Relaxed crystal structures

ScTiB4 (P6/mmm), relaxed in r2SCAN+rVV10:
{"group": "P6/mmm", "cell": {"a": 3.069, "c": 6.77}, "sites": [["Sc", "1a", 0, 0, 0], ["Ti", "1b", 0, 0, 0.5], ["B", "4h", "1/3", "2/3", 0.2639]]}

Sc2TiN3 (I4/mmm), relaxed in r2SCAN+rVV10:
{"group": "I4/mmm", "cell": {"a": 3.111, "c": 13.138}, "sites": [["Sc", "4e", 0, 0, 0.335], ["Ti", "2a", 0, 0, 0], ["N", "2b", 0, 0, 0.5], ["N", "4e", 0, 0, 0.1614]]}

ScTiAs (P4/nmm), relaxed in PBEsol:
{"group": "P4/nmm", "origin": 2, "cell": {"a": 3.79, "c": 7.231}, "sites": [["Sc", "2c", 0.25, 0.25, 0.3549], ["Ti", "2a", 0.75, 0.25, 0], ["As", "2c", 0.25, 0.25, 0.7394]]}

ScTiNi2Sn2 (R3m), relaxed in r2SCAN+rVV10:
{"group": "R3m", "cell": {"a": 4.228, "c": 20.915}, "sites": [["Sc", "3a", 0, 0, 0], ["Ti", "3a", 0, 0, 0.4976], ["Ni", "3a", 0, 0, 0.1265], ["Ni", "3a", 0, 0, 0.6197], ["Sn", "3a", 0, 0, 0.2464], ["Sn", "3a", 0, 0, 0.7511]]}

Sc2TiIr5B2 (P4/mbm), relaxed in r2SCAN+rVV10:
{"group": "P4/mbm", "cell": {"a": 9.3, "c": 3.123}, "sites": [["Sc", "4g", 0.1757, 0.6757, 0], ["Ti", "2a", 0, 0, 0], ["Ir", "2c", 0, 0.5, 0.5], ["Ir", "8j", 0.071, 0.217, 0.5], ["B", "4g", 0.3785, 0.8785, 0]]}

ScTiSn (P4/nmm), relaxed in r2SCAN+rVV10:
{"group": "P4/nmm", "origin": 2, "cell": {"a": 4.105, "c": 7.623}, "sites": [["Sc", "2c", 0.25, 0.25, 0.3372], ["Ti", "2a", 0.75, 0.25, 0], ["Sn", "2c", 0.25, 0.25, 0.7316]]}

ScTi2N (Cmmm), relaxed in r2SCAN+rVV10:
{"group": "Cmmm", "cell": {"a": 4.575, "b": 8.654, "c": 3.031}, "sites": [["Sc", "2a", 0, 0, 0], ["Ti", "4j", 0, 0.341, 0.5], ["N", "2b", 0.5, 0, 0]]}

Sc2TiCo5B2 (P4/mbm), relaxed in r2SCAN+rVV10:
{"group": "P4/mbm", "cell": {"a": 8.746, "c": 2.956}, "sites": [["Sc", "4g", 0.1755, 0.6755, 0], ["Ti", "2a", 0, 0, 0], ["Co", "2c", 0, 0.5, 0.5], ["Co", "8j", 0.069, 0.2231, 0.5], ["B", "4g", 0.3803, 0.8803, 0]]}
